Relaxed crystal structures

CuSO4 (C2/c), relaxed in r2SCAN:
{"group": "C2/c", "cell": {"a": 7.616, "b": 5.438, "c": 7.475, "beta": 97.16}, "sites": [["Cu", "4c", 0.25, 0.25, 0], ["S", "4e", 0, 0.412, 0.25], ["O", "8f", 0.8376, 0.5636, 0.2129], ["O", "8f", 0.0218, 0.2572, 0.091]]}

CuSO4 (C2/c), relaxed in r2SCANh:
{"group": "C2/c", "cell": {"a": 7.602, "b": 5.427, "c": 7.46, "beta": 97.09}, "sites": [["Cu", "4c", 0.25, 0.25, 0], ["S", "4e", 0, 0.4119, 0.25], ["O", "8f", 0.8383, 0.5634, 0.2126], ["O", "8f", 0.0222, 0.2575, 0.0916]]}

CuSO4 (Pnma), relaxed in r2SCANh:
{"group": "Pnma", "cell": {"a": 8.38, "b": 6.661, "c": 4.846}, "sites": [["Cu", "4a", 0, 0, 0], ["S", "4c", 0.1835, 0.25, 0.4482], ["O", "4c", 0.1296, 0.25, 0.7322], ["O", "4c", 0.3647, 0.25, 0.4357], ["O", "8d", 0.1328, 0.0663, 0.3065]]}

CuMg2O3 (C2/c), relaxed in r2SCAN:
{"group": "C2/c", "cell": {"a": 5.063, "b": 3.037, "c": 14.78, "beta": 93.56}, "sites": [["Cu", "4a", 0, 0, 0], ["Mg", "8f", 0.6536, 0.1322, 0.1676], ["O", "8f", 0.3009, 0.1479, 0.0885], ["O", "4e", 0, 0.133, 0.25]]}

Li2CuO2 (C2/c), relaxed in r2SCAN:
{"group": "C2/c", "cell": {"a": 4.989, "b": 3.369, "c": 10.364, "beta": 94.6}, "sites": [["Cu", "4a", 0, 0, 0], ["Li", "8f", 0.6736, 0.1038, 0.1805], ["O", "8f", 0.306, 0.1224, 0.1238]]}
